Relaxed structures from a DFT study of these cases:
- a 2-atom Ag cluster on bare TiN(111), ending in Ti
- a single Ag adatom on bare TiN(111), ending in Ti
- a 3-atom Ag cluster on bare TiN(111), ending in Ti
- a 4-atom Ag cluster on bare TiN(111), ending in Ti
- a 5-atom Ag cluster on bare TiN(111), ending in Ti
- a 6-atom Ag cluster on bare TiN(111), ending in Ti

They can include metastable forms and reference structures, such as a clean host or a free molecule. Learned potentials proposed many of the starting structures, and made any amorphous part.

A slab (Ag3N36O12Ti48, net moment 3.9 μB), relaxed in PBEsol with the first 48 atoms held:
99
Lattice="10.3475 0 0 -5.1737 8.9612 0 0 0 26.7" pbc="T T F"
O 1.725 0 2
O 6.898 0 2
O -0.862 1.494 2
O 4.311 1.494 2
O 1.725 2.987 2
O 6.898 2.987 2
O -0.862 4.481 2
O 4.311 4.481 2
O -3.449 5.974 2
O 1.725 5.974 2
O -0.862 7.468 2
O 4.311 7.468 2
Ti 3.449 0 2.95
Ti 8.623 0 2.95
Ti 0.862 1.494 2.95
Ti 6.036 1.494 2.95
Ti -1.725 2.987 2.95
Ti 3.449 2.987 2.95
Ti 0.862 4.481 2.95
Ti 6.036 4.481 2.95
Ti -1.725 5.974 2.95
Ti 3.449 5.974 2.95
Ti -4.312 7.468 2.95
Ti 0.862 7.468 2.95
N 0 0 4.17
N 5.174 0 4.17
N 2.587 1.494 4.17
N 7.761 1.494 4.17
N 0 2.987 4.17
N 5.174 2.987 4.17
N -2.587 4.481 4.17
N 2.587 4.481 4.17
N 0 5.974 4.17
N 5.174 5.974 4.17
N -2.587 7.468 4.17
N 2.587 7.468 4.17
Ti 1.725 0 5.389
Ti 6.898 0 5.389
Ti -0.862 1.494 5.389
Ti 4.311 1.494 5.389
Ti 1.725 2.987 5.389
Ti 6.898 2.987 5.389
Ti -0.862 4.481 5.389
Ti 4.311 4.481 5.389
Ti -3.449 5.974 5.389
Ti 1.725 5.974 5.389
Ti -0.862 7.468 5.389
Ti 4.311 7.468 5.389
N 3.448 0.003 6.612
N 8.623 0.001 6.609
N 0.863 1.497 6.61
N 6.035 1.496 6.61
N -1.722 2.989 6.61
N 3.449 2.992 6.612
N 0.865 4.485 6.613
N 6.039 4.481 6.612
N -1.72 5.977 6.612
N 3.451 5.976 6.613
N -4.309 7.468 6.61
N 0.862 7.471 6.613
Ti 5.167 0.003 7.84
Ti 10.345 0.002 7.838
Ti 2.589 1.498 7.84
Ti 7.764 1.492 7.838
Ti 0.003 2.992 7.838
Ti 5.17 2.989 7.837
Ti -2.584 4.484 7.84
Ti 2.589 4.484 7.845
Ti 0.001 5.978 7.844
Ti 5.18 5.97 7.839
Ti -2.584 7.465 7.838
Ti 2.587 7.468 7.84
N 1.729 0.007 9.054
N 6.891 0 9.052
N -0.858 1.501 9.06
N 4.297 1.496 9.06
N 1.731 2.998 9.059
N 6.902 2.994 9.054
N -0.856 4.491 9.059
N 4.314 4.486 9.067
N -3.44 5.963 9.06
N 1.727 5.979 9.065
N -0.859 7.473 9.067
N 4.315 7.462 9.052
Ti 8.626 0.006 10.149
Ti 0.866 1.495 10.145
Ti 6.043 1.498 10.13
Ti -1.726 2.991 10.146
Ti 3.452 2.993 10.145
Ti 0.867 4.489 10.144
Ti -1.721 5.98 10.145
Ti -4.311 7.476 10.129
Ti 3.442 0.007 10.155
Ti 6.045 4.478 10.154
Ti 3.455 5.985 10.152
Ti 0.869 7.478 10.153
Ag 10.315 0.032 12.294
Ag 7.804 1.479 12.294
Ag 9.256 1.097 14.494

A slab (Ag3N36O12Ti48, net moment 4.5 μB), relaxed in PBEsol with the first 48 atoms held:
99
Lattice="10.3475 0 0 -5.1737 8.9612 0 0 0 26.7" pbc="T T F"
O 1.725 0 2
O 6.898 0 2
O -0.862 1.494 2
O 4.311 1.494 2
O 1.725 2.987 2
O 6.898 2.987 2
O -0.862 4.481 2
O 4.311 4.481 2
O -3.449 5.974 2
O 1.725 5.974 2
O -0.862 7.468 2
O 4.311 7.468 2
Ti 3.449 0 2.95
Ti 8.623 0 2.95
Ti 0.862 1.494 2.95
Ti 6.036 1.494 2.95
Ti -1.725 2.987 2.95
Ti 3.449 2.987 2.95
Ti 0.862 4.481 2.95
Ti 6.036 4.481 2.95
Ti -1.725 5.974 2.95
Ti 3.449 5.974 2.95
Ti -4.312 7.468 2.95
Ti 0.862 7.468 2.95
N 0 0 4.17
N 5.174 0 4.17
N 2.587 1.494 4.17
N 7.761 1.494 4.17
N 0 2.987 4.17
N 5.174 2.987 4.17
N -2.587 4.481 4.17
N 2.587 4.481 4.17
N 0 5.974 4.17
N 5.174 5.974 4.17
N -2.587 7.468 4.17
N 2.587 7.468 4.17
Ti 1.725 0 5.389
Ti 6.898 0 5.389
Ti -0.862 1.494 5.389
Ti 4.311 1.494 5.389
Ti 1.725 2.987 5.389
Ti 6.898 2.987 5.389
Ti -0.862 4.481 5.389
Ti 4.311 4.481 5.389
Ti -3.449 5.974 5.389
Ti 1.725 5.974 5.389
Ti -0.862 7.468 5.389
Ti 4.311 7.468 5.389
N 3.452 0.005 6.612
N 0.865 1.494 6.613
N 6.038 1.494 6.613
N -1.722 2.982 6.612
N 3.448 2.989 6.613
N 0.861 4.479 6.613
N 6.036 4.48 6.61
N -1.724 5.974 6.609
N 3.443 5.974 6.612
N -4.312 7.468 6.609
N 0.861 7.47 6.613
N 3.448 8.959 6.613
Ti 0 0 7.84
Ti 5.176 0.005 7.841
Ti 2.59 1.498 7.842
Ti 7.763 1.489 7.842
Ti 0.002 2.982 7.841
Ti 5.173 2.987 7.84
Ti -2.585 4.477 7.835
Ti 2.581 4.481 7.842
Ti 0 5.974 7.84
Ti 5.17 5.974 7.835
Ti -2.585 7.471 7.834
Ti 2.581 7.467 7.841
N 1.729 0.011 9.055
N 6.898 0 9.074
N -0.854 1.479 9.064
N 4.32 1.508 9.064
N 1.724 2.987 9.075
N 6.903 2.977 9.055
N -0.856 4.471 9.056
N 4.3 4.48 9.055
N -3.449 5.974 9.066
N 1.708 5.974 9.064
N -0.856 7.477 9.055
N 4.3 7.469 9.055
Ti 3.455 0.01 10.132
Ti -1.719 2.977 10.132
Ti 6.03 4.47 10.135
Ti -1.712 5.974 10.135
Ti 3.438 5.974 10.132
Ti -4.318 7.479 10.135
Ti 0.867 1.486 10.161
Ti 6.04 1.502 10.161
Ti 3.454 2.995 10.161
Ti 0.853 4.481 10.161
Ti 0.854 7.468 10.161
Ti 3.454 8.954 10.161
Ag 7.737 4.519 12.276
Ag 5.217 5.974 12.276
Ag -2.61 7.43 12.276

A slab (Ag3N36O12Ti48, net moment 4.6 μB), relaxed in PBEsol with the first 48 atoms held:
99
Lattice="10.3475 0 0 -5.1737 8.9612 0 0 0 26.7" pbc="T T F"
O 1.725 0 2
O 6.898 0 2
O -0.862 1.494 2
O 4.311 1.494 2
O 1.725 2.987 2
O 6.898 2.987 2
O -0.862 4.481 2
O 4.311 4.481 2
O -3.449 5.974 2
O 1.725 5.974 2
O -0.862 7.468 2
O 4.311 7.468 2
Ti 3.449 0 2.95
Ti 8.623 0 2.95
Ti 0.862 1.494 2.95
Ti 6.036 1.494 2.95
Ti -1.725 2.987 2.95
Ti 3.449 2.987 2.95
Ti 0.862 4.481 2.95
Ti 6.036 4.481 2.95
Ti -1.725 5.974 2.95
Ti 3.449 5.974 2.95
Ti -4.312 7.468 2.95
Ti 0.862 7.468 2.95
N 0 0 4.17
N 5.174 0 4.17
N 2.587 1.494 4.17
N 7.761 1.494 4.17
N 0 2.987 4.17
N 5.174 2.987 4.17
N -2.587 4.481 4.17
N 2.587 4.481 4.17
N 0 5.974 4.17
N 5.174 5.974 4.17
N -2.587 7.468 4.17
N 2.587 7.468 4.17
Ti 1.725 0 5.389
Ti 6.898 0 5.389
Ti -0.862 1.494 5.389
Ti 4.311 1.494 5.389
Ti 1.725 2.987 5.389
Ti 6.898 2.987 5.389
Ti -0.862 4.481 5.389
Ti 4.311 4.481 5.389
Ti -3.449 5.974 5.389
Ti 1.725 5.974 5.389
Ti -0.862 7.468 5.389
Ti 4.311 7.468 5.389
N 3.451 0.004 6.613
N 0.865 1.49 6.613
N 6.036 1.493 6.612
N -1.723 2.984 6.612
N 3.445 2.987 6.613
N 0.863 4.481 6.612
N 6.032 4.481 6.612
N -1.723 5.977 6.612
N 3.445 5.974 6.613
N -4.312 7.468 6.612
N 0.865 7.472 6.613
N 3.451 8.958 6.613
Ti -0.001 0.001 7.845
Ti 7.764 1.486 7.836
Ti 0.004 2.979 7.835
Ti 5.165 2.987 7.836
Ti -2.587 4.48 7.833
Ti 2.589 4.48 7.845
Ti 0.005 5.981 7.835
Ti 5.165 5.974 7.835
Ti -2.583 7.475 7.835
Ti -0.001 8.96 7.845
Ti 2.587 1.493 7.85
Ti 2.587 7.468 7.85
N 6.896 2.983 9.04
N -0.858 4.481 9.039
N -3.452 5.978 9.039
N 1.727 0.009 9.07
N -0.858 1.487 9.062
N 4.302 1.491 9.07
N 1.731 2.98 9.07
N 4.303 4.481 9.062
N 1.731 5.981 9.07
N -0.858 7.475 9.062
N 4.302 7.47 9.07
N 1.727 8.952 9.07
Ti 6.038 1.497 10.135
Ti -1.717 2.976 10.135
Ti 0.859 4.481 10.134
Ti 6.022 4.481 10.135
Ti -1.718 5.986 10.135
Ti -4.309 7.465 10.134
Ti 8.625 0.005 10.162
Ti 0.858 1.494 10.162
Ti 3.452 2.991 10.162
Ti 3.452 5.971 10.162
Ti 0.858 7.468 10.162
Ti -1.723 8.958 10.162
Ag 6.921 3.026 12.276
Ag -0.904 4.483 12.276
Ag -3.427 5.939 12.276

A slab (Ag3N36O12Ti48, net moment 4.5 μB), relaxed in PBEsol with the first 48 atoms held:
99
Lattice="10.3475 0 0 -5.1737 8.9612 0 0 0 26.7" pbc="T T F"
O 1.725 0 2
O 6.898 0 2
O -0.862 1.494 2
O 4.311 1.494 2
O 1.725 2.987 2
O 6.898 2.987 2
O -0.862 4.481 2
O 4.311 4.481 2
O -3.449 5.974 2
O 1.725 5.974 2
O -0.862 7.468 2
O 4.311 7.468 2
Ti 3.449 0 2.95
Ti 8.623 0 2.95
Ti 0.862 1.494 2.95
Ti 6.036 1.494 2.95
Ti -1.725 2.987 2.95
Ti 3.449 2.987 2.95
Ti 0.862 4.481 2.95
Ti 6.036 4.481 2.95
Ti -1.725 5.974 2.95
Ti 3.449 5.974 2.95
Ti -4.312 7.468 2.95
Ti 0.862 7.468 2.95
N 0 0 4.17
N 5.174 0 4.17
N 2.587 1.494 4.17
N 7.761 1.494 4.17
N 0 2.987 4.17
N 5.174 2.987 4.17
N -2.587 4.481 4.17
N 2.587 4.481 4.17
N 0 5.974 4.17
N 5.174 5.974 4.17
N -2.587 7.468 4.17
N 2.587 7.468 4.17
Ti 1.725 0 5.389
Ti 6.898 0 5.389
Ti -0.862 1.494 5.389
Ti 4.311 1.494 5.389
Ti 1.725 2.987 5.389
Ti 6.898 2.987 5.389
Ti -0.862 4.481 5.389
Ti 4.311 4.481 5.389
Ti -3.449 5.974 5.389
Ti 1.725 5.974 5.389
Ti -0.862 7.468 5.389
Ti 4.311 7.468 5.389
N 3.449 0 6.612
N 8.624 0.002 6.612
N 0.864 1.497 6.612
N 6.037 1.491 6.613
N -1.725 2.988 6.612
N 3.451 2.986 6.612
N 0.861 4.481 6.61
N 6.037 4.479 6.61
N -1.728 5.974 6.612
N 3.45 5.974 6.612
N -4.311 7.469 6.611
N 0.86 7.468 6.611
Ti 0.003 0.007 7.838
Ti 5.172 0 7.84
Ti 2.587 1.492 7.841
Ti 7.76 1.497 7.841
Ti -0.001 2.988 7.84
Ti 5.176 2.979 7.837
Ti -2.583 4.48 7.838
Ti 2.59 4.483 7.839
Ti -0.006 5.975 7.838
Ti 5.17 5.976 7.837
Ti -2.587 7.468 7.84
Ti 2.588 7.465 7.839
N 1.728 0.011 9.063
N 6.897 0.001 9.059
N -0.855 1.504 9.061
N 4.318 1.484 9.062
N 1.724 2.985 9.06
N 6.903 2.976 9.062
N -0.873 4.483 9.061
N 4.317 4.47 9.062
N -3.448 5.975 9.06
N 1.712 5.975 9.062
N -0.873 7.466 9.062
N 4.317 7.479 9.06
Ti 3.449 -0.001 10.15
Ti 8.622 0.01 10.14
Ti 3.45 2.978 10.142
Ti 0.853 4.476 10.139
Ti 6.045 4.475 10.134
Ti 3.448 5.975 10.144
Ti -4.303 7.473 10.141
Ti 0.853 7.472 10.141
Ti 0.869 1.506 10.162
Ti 6.042 1.481 10.163
Ti -1.724 2.987 10.15
Ti -1.738 5.974 10.163
Ag 2.601 4.534 12.289
Ag 5.132 5.957 12.287
Ag 2.617 7.433 12.287

A slab (Ag3N36O12Ti48, net moment 4.5 μB), relaxed in PBEsol with the first 48 atoms held:
99
Lattice="10.3475 0 0 -5.1737 8.9612 0 0 0 26.7" pbc="T T F"
O 1.725 0 2
O 6.898 0 2
O -0.862 1.494 2
O 4.311 1.494 2
O 1.725 2.987 2
O 6.898 2.987 2
O -0.862 4.481 2
O 4.311 4.481 2
O -3.449 5.974 2
O 1.725 5.974 2
O -0.862 7.468 2
O 4.311 7.468 2
Ti 3.449 0 2.95
Ti 8.623 0 2.95
Ti 0.862 1.494 2.95
Ti 6.036 1.494 2.95
Ti -1.725 2.987 2.95
Ti 3.449 2.987 2.95
Ti 0.862 4.481 2.95
Ti 6.036 4.481 2.95
Ti -1.725 5.974 2.95
Ti 3.449 5.974 2.95
Ti -4.312 7.468 2.95
Ti 0.862 7.468 2.95
N 0 0 4.17
N 5.174 0 4.17
N 2.587 1.494 4.17
N 7.761 1.494 4.17
N 0 2.987 4.17
N 5.174 2.987 4.17
N -2.587 4.481 4.17
N 2.587 4.481 4.17
N 0 5.974 4.17
N 5.174 5.974 4.17
N -2.587 7.468 4.17
N 2.587 7.468 4.17
Ti 1.725 0 5.389
Ti 6.898 0 5.389
Ti -0.862 1.494 5.389
Ti 4.311 1.494 5.389
Ti 1.725 2.987 5.389
Ti 6.898 2.987 5.389
Ti -0.862 4.481 5.389
Ti 4.311 4.481 5.389
Ti -3.449 5.974 5.389
Ti 1.725 5.974 5.389
Ti -0.862 7.468 5.389
Ti 4.311 7.468 5.389
N 3.446 0.001 6.612
N 8.624 0.002 6.612
N 0.863 1.497 6.613
N 6.034 1.495 6.611
N -1.722 2.99 6.613
N 3.449 2.988 6.612
N 0.864 4.484 6.613
N 6.038 4.479 6.612
N -1.724 5.975 6.612
N 3.451 5.974 6.61
N -4.309 7.467 6.611
N 0.861 7.469 6.61
Ti 5.166 0.001 7.837
Ti 10.344 0 7.84
Ti 2.587 1.495 7.841
Ti 7.762 1.491 7.84
Ti 0.004 2.994 7.841
Ti 5.172 2.989 7.84
Ti -2.586 4.482 7.84
Ti 2.588 4.48 7.839
Ti -0.001 5.976 7.839
Ti 5.178 5.968 7.837
Ti -2.585 7.467 7.84
Ti 2.589 7.472 7.837
N 1.726 0.002 9.06
N 6.886 0.001 9.061
N -0.855 1.507 9.062
N 4.3 1.494 9.061
N 1.729 2.999 9.062
N 6.899 2.99 9.06
N -0.854 4.491 9.062
N 4.32 4.473 9.06
N -3.443 5.965 9.061
N 1.725 5.976 9.057
N -0.873 7.471 9.06
N 4.319 7.458 9.061
Ti 8.625 0.004 10.144
Ti 0.872 1.502 10.143
Ti 6.027 1.5 10.139
Ti -1.722 3 10.142
Ti 3.451 2.991 10.148
Ti -1.722 5.978 10.148
Ti 3.453 5.967 10.135
Ti -4.301 7.464 10.139
Ti 0.854 7.467 10.135
Ti 3.438 0.002 10.16
Ti 0.873 4.498 10.161
Ti 6.043 4.472 10.16
Ag 7.775 1.439 12.294
Ag 2.602 7.497 12.283
Ag 5.119 8.946 12.294

A slab (Ag3N36O12Ti48, net moment 6.3 μB), relaxed in r2SCAN+rVV10 with the first 48 atoms held:
99
Lattice="10.3475 0 0 -5.1737 8.9612 0 0 0 26.7" pbc="T T F"
O 1.725 0 2
O 6.898 0 2
O -0.862 1.494 2
O 4.311 1.494 2
O 1.725 2.987 2
O 6.898 2.987 2
O -0.862 4.481 2
O 4.311 4.481 2
O -3.449 5.974 2
O 1.725 5.974 2
O -0.862 7.468 2
O 4.311 7.468 2
Ti 3.449 0 2.95
Ti 8.623 0 2.95
Ti 0.862 1.494 2.95
Ti 6.036 1.494 2.95
Ti -1.725 2.987 2.95
Ti 3.449 2.987 2.95
Ti 0.862 4.481 2.95
Ti 6.036 4.481 2.95
Ti -1.725 5.974 2.95
Ti 3.449 5.974 2.95
Ti -4.312 7.468 2.95
Ti 0.862 7.468 2.95
N 0 0 4.17
N 5.174 0 4.17
N 2.587 1.494 4.17
N 7.761 1.494 4.17
N 0 2.987 4.17
N 5.174 2.987 4.17
N -2.587 4.481 4.17
N 2.587 4.481 4.17
N 0 5.974 4.17
N 5.174 5.974 4.17
N -2.587 7.468 4.17
N 2.587 7.468 4.17
Ti 1.725 0 5.389
Ti 6.898 0 5.389
Ti -0.862 1.494 5.389
Ti 4.311 1.494 5.389
Ti 1.725 2.987 5.389
Ti 6.898 2.987 5.389
Ti -0.862 4.481 5.389
Ti 4.311 4.481 5.389
Ti -3.449 5.974 5.389
Ti 1.725 5.974 5.389
Ti -0.862 7.468 5.389
Ti 4.311 7.468 5.389
N 3.451 0.003 6.628
N 8.622 0 6.628
N 0.863 1.494 6.628
N 6.037 1.493 6.628
N -1.723 2.985 6.628
N 3.448 2.987 6.628
N 0.863 4.48 6.628
N 6.036 4.481 6.625
N -1.725 5.974 6.625
N 3.446 5.974 6.628
N -4.311 7.467 6.625
N 0.863 7.469 6.628
Ti 0 0 7.866
Ti 5.176 0.001 7.866
Ti 2.586 1.496 7.866
Ti 7.76 1.492 7.866
Ti 0.002 2.987 7.866
Ti 5.173 2.987 7.865
Ti -2.588 4.483 7.863
Ti 2.585 4.479 7.866
Ti 0.001 5.974 7.866
Ti 5.176 5.974 7.863
Ti -2.588 7.466 7.863
Ti 2.585 7.469 7.866
N 1.73 0.008 9.078
N 6.898 0 9.095
N -0.856 1.483 9.079
N 4.318 1.504 9.079
N 1.725 2.987 9.095
N 6.904 2.979 9.077
N -0.858 4.472 9.077
N 4.302 4.481 9.077
N -3.449 5.974 9.106
N 1.712 5.974 9.079
N -0.858 7.477 9.077
N 4.302 7.467 9.077
Ti 3.457 0.013 10.186
Ti 0.863 1.484 10.224
Ti 6.037 1.504 10.224
Ti -1.717 2.975 10.185
Ti 3.458 2.993 10.224
Ti 0.853 4.485 10.224
Ti 6.024 4.46 10.189
Ti -1.701 5.974 10.189
Ti 3.435 5.974 10.186
Ti -4.323 7.488 10.189
Ti 0.853 7.463 10.224
Ti 3.458 8.956 10.224
Ag -2.608 4.516 12.344
Ag 5.214 5.974 12.344
Ag -2.608 7.433 12.344

A slab (Ag3N36O12Ti48, net moment 5.5 μB), relaxed in RPBE with the first 48 atoms held:
99
Lattice="10.3475 0 0 -5.1737 8.9612 0 0 0 26.7" pbc="T T F"
O 1.725 0 2
O 6.898 0 2
O -0.862 1.494 2
O 4.311 1.494 2
O 1.725 2.987 2
O 6.898 2.987 2
O -0.862 4.481 2
O 4.311 4.481 2
O -3.449 5.974 2
O 1.725 5.974 2
O -0.862 7.468 2
O 4.311 7.468 2
Ti 3.449 0 2.95
Ti 8.623 0 2.95
Ti 0.862 1.494 2.95
Ti 6.036 1.494 2.95
Ti -1.725 2.987 2.95
Ti 3.449 2.987 2.95
Ti 0.862 4.481 2.95
Ti 6.036 4.481 2.95
Ti -1.725 5.974 2.95
Ti 3.449 5.974 2.95
Ti -4.312 7.468 2.95
Ti 0.862 7.468 2.95
N 0 0 4.17
N 5.174 0 4.17
N 2.587 1.494 4.17
N 7.761 1.494 4.17
N 0 2.987 4.17
N 5.174 2.987 4.17
N -2.587 4.481 4.17
N 2.587 4.481 4.17
N 0 5.974 4.17
N 5.174 5.974 4.17
N -2.587 7.468 4.17
N 2.587 7.468 4.17
Ti 1.725 0 5.389
Ti 6.898 0 5.389
Ti -0.862 1.494 5.389
Ti 4.311 1.494 5.389
Ti 1.725 2.987 5.389
Ti 6.898 2.987 5.389
Ti -0.862 4.481 5.389
Ti 4.311 4.481 5.389
Ti -3.449 5.974 5.389
Ti 1.725 5.974 5.389
Ti -0.862 7.468 5.389
Ti 4.311 7.468 5.389
N 3.451 0.003 6.66
N 8.622 -0.001 6.661
N 0.864 1.494 6.661
N 6.037 1.494 6.661
N -1.723 2.985 6.66
N 3.449 2.988 6.661
N 0.862 4.48 6.661
N 6.036 4.481 6.659
N -1.725 5.974 6.659
N 3.446 5.974 6.66
N -4.311 7.468 6.659
N 0.862 7.469 6.661
Ti 0.001 -0.001 7.921
Ti 5.175 0.002 7.918
Ti 2.588 1.496 7.919
Ti 7.762 1.492 7.919
Ti 0.001 2.985 7.919
Ti 5.174 2.988 7.921
Ti -2.588 4.482 7.917
Ti 2.585 4.481 7.919
Ti -0.001 5.974 7.921
Ti 5.176 5.974 7.917
Ti -2.588 7.466 7.917
Ti 2.585 7.468 7.919
N 1.728 0.008 9.16
N 6.898 0 9.171
N -0.855 1.481 9.159
N 4.319 1.506 9.16
N 1.725 2.987 9.171
N 6.901 2.98 9.16
N -0.857 4.474 9.16
N 4.303 4.479 9.16
N -3.449 5.974 9.182
N 1.71 5.974 9.159
N -0.857 7.474 9.16
N 4.303 7.469 9.16
Ti 3.457 0.014 10.274
Ti 0.864 1.489 10.314
Ti 6.038 1.499 10.314
Ti -1.716 2.973 10.274
Ti 3.453 2.992 10.314
Ti 0.857 4.481 10.314
Ti 6.028 4.468 10.295
Ti -1.709 5.974 10.294
Ti 3.433 5.974 10.274
Ti -4.319 7.481 10.294
Ti 0.857 7.467 10.314
Ti 3.453 8.957 10.314
Ag -2.564 4.441 12.541
Ag 5.128 5.975 12.541
Ag -2.565 7.508 12.541

A slab (Ag4N36O12Ti48, net moment 1.8 μB), relaxed in PBEsol with the first 48 atoms held:
100
Lattice="10.3475 0 0 -5.1737 8.9612 0 0 0 26.7" pbc="T T F"
O 1.725 0 2
O 6.898 0 2
O -0.862 1.494 2
O 4.311 1.494 2
O 1.725 2.987 2
O 6.898 2.987 2
O -0.862 4.481 2
O 4.311 4.481 2
O -3.449 5.974 2
O 1.725 5.974 2
O -0.862 7.468 2
O 4.311 7.468 2
Ti 3.449 0 2.95
Ti 8.623 0 2.95
Ti 0.862 1.494 2.95
Ti 6.036 1.494 2.95
Ti -1.725 2.987 2.95
Ti 3.449 2.987 2.95
Ti 0.862 4.481 2.95
Ti 6.036 4.481 2.95
Ti -1.725 5.974 2.95
Ti 3.449 5.974 2.95
Ti -4.312 7.468 2.95
Ti 0.862 7.468 2.95
N 0 0 4.17
N 5.174 0 4.17
N 2.587 1.494 4.17
N 7.761 1.494 4.17
N 0 2.987 4.17
N 5.174 2.987 4.17
N -2.587 4.481 4.17
N 2.587 4.481 4.17
N 0 5.974 4.17
N 5.174 5.974 4.17
N -2.587 7.468 4.17
N 2.587 7.468 4.17
Ti 1.725 0 5.389
Ti 6.898 0 5.389
Ti -0.862 1.494 5.389
Ti 4.311 1.494 5.389
Ti 1.725 2.987 5.389
Ti 6.898 2.987 5.389
Ti -0.862 4.481 5.389
Ti 4.311 4.481 5.389
Ti -3.449 5.974 5.389
Ti 1.725 5.974 5.389
Ti -0.862 7.468 5.389
Ti 4.311 7.468 5.389
N 3.447 0.003 6.61
N 8.626 -0.001 6.61
N 0.86 1.495 6.611
N 6.039 1.499 6.612
N -1.721 2.992 6.609
N 3.447 2.99 6.61
N 0.866 4.479 6.611
N 6.038 4.486 6.609
N -1.723 5.978 6.611
N 3.452 5.973 6.612
N 0.866 7.467 6.61
N 6.033 7.47 6.611
Ti 0.001 0.003 7.846
Ti 5.176 0.004 7.827
Ti 2.579 1.496 7.835
Ti 7.767 1.494 7.83
Ti 0.001 2.988 7.847
Ti 5.171 2.993 7.83
Ti -2.582 4.489 7.834
Ti 2.589 4.484 7.846
Ti 0.003 5.967 7.835
Ti 5.173 5.976 7.847
Ti -2.595 7.467 7.835
Ti 2.593 7.462 7.834
N 6.906 0.002 9.039
N 4.31 1.501 9.039
N 6.903 2.995 9.034
N -0.864 7.465 9.037
N 1.718 0.002 9.065
N -0.856 1.498 9.071
N 1.72 2.993 9.069
N -0.854 4.482 9.066
N 4.312 4.488 9.071
N -3.452 5.982 9.065
N 1.729 5.969 9.065
N 4.318 7.467 9.068
Ti 3.44 0.007 10.129
Ti 6.045 1.509 10.143
Ti -1.724 3.002 10.141
Ti 3.446 2.988 10.136
Ti 6.049 4.488 10.141
Ti -1.721 5.98 10.143
Ti 0.874 7.464 10.128
Ti 3.452 8.959 10.136
Ti 0.867 1.499 10.158
Ti 0.866 4.487 10.158
Ti 3.451 5.982 10.158
Ti -4.308 7.474 10.158
Ag 6.871 0.003 12.299
Ag 4.33 1.469 12.299
Ag 6.866 2.929 12.286
Ag -0.831 7.513 12.265

A slab (Ag4N36O12Ti48, net moment 2.9 μB), relaxed in PBEsol with the first 48 atoms held:
100
Lattice="10.3475 0 0 -5.1737 8.9612 0 0 0 26.7" pbc="T T F"
O 1.725 0 2
O 6.898 0 2
O -0.862 1.494 2
O 4.311 1.494 2
O 1.725 2.987 2
O 6.898 2.987 2
O -0.862 4.481 2
O 4.311 4.481 2
O -3.449 5.974 2
O 1.725 5.974 2
O -0.862 7.468 2
O 4.311 7.468 2
Ti 3.449 0 2.95
Ti 8.623 0 2.95
Ti 0.862 1.494 2.95
Ti 6.036 1.494 2.95
Ti -1.725 2.987 2.95
Ti 3.449 2.987 2.95
Ti 0.862 4.481 2.95
Ti 6.036 4.481 2.95
Ti -1.725 5.974 2.95
Ti 3.449 5.974 2.95
Ti -4.312 7.468 2.95
Ti 0.862 7.468 2.95
N 0 0 4.17
N 5.174 0 4.17
N 2.587 1.494 4.17
N 7.761 1.494 4.17
N 0 2.987 4.17
N 5.174 2.987 4.17
N -2.587 4.481 4.17
N 2.587 4.481 4.17
N 0 5.974 4.17
N 5.174 5.974 4.17
N -2.587 7.468 4.17
N 2.587 7.468 4.17
Ti 1.725 0 5.389
Ti 6.898 0 5.389
Ti -0.862 1.494 5.389
Ti 4.311 1.494 5.389
Ti 1.725 2.987 5.389
Ti 6.898 2.987 5.389
Ti -0.862 4.481 5.389
Ti 4.311 4.481 5.389
Ti -3.449 5.974 5.389
Ti 1.725 5.974 5.389
Ti -0.862 7.468 5.389
Ti 4.311 7.468 5.389
N 3.445 0.003 6.613
N 8.624 0.003 6.615
N 0.864 1.499 6.611
N 6.034 1.496 6.611
N -1.72 2.992 6.611
N 3.45 2.99 6.612
N 0.866 4.487 6.613
N 6.04 4.479 6.613
N -1.723 5.976 6.612
N 3.453 5.974 6.611
N -4.309 7.467 6.611
N 0.86 7.471 6.611
Ti 0.007 0.001 7.835
Ti 5.161 0.002 7.836
Ti 2.587 1.493 7.845
Ti 7.758 1.5 7.835
Ti 0.008 3.001 7.836
Ti 5.177 2.99 7.845
Ti 2.585 4.483 7.844
Ti 7.759 4.481 7.845
Ti 0.003 5.974 7.845
Ti 5.182 5.963 7.836
Ti -2.586 7.472 7.845
Ti 2.585 7.465 7.834
N 6.896 0.004 9.029
N -0.858 1.502 9.029
N 4.316 7.468 9.029
N 1.729 0.004 9.071
N 4.309 1.496 9.068
N 1.728 2.994 9.067
N 6.899 2.993 9.071
N -0.858 4.488 9.067
N 4.315 4.481 9.067
N -3.446 5.973 9.068
N 1.725 5.975 9.07
N -0.864 7.471 9.067
Ti 0.855 1.51 10.14
Ti 6.037 1.488 10.139
Ti -1.707 2.989 10.14
Ti 3.453 2.993 10.146
Ti -1.722 5.98 10.146
Ti 3.465 5.986 10.138
Ti 0.865 7.488 10.138
Ti 6.03 7.466 10.139
Ti 3.448 0.005 10.158
Ti 8.626 0.006 10.162
Ti 0.868 4.49 10.159
Ti 6.041 4.482 10.159
Ag 6.942 0.008 12.324
Ag 9.471 1.467 12.324
Ag 4.297 7.507 12.324
Ag 8.627 0.006 14.46
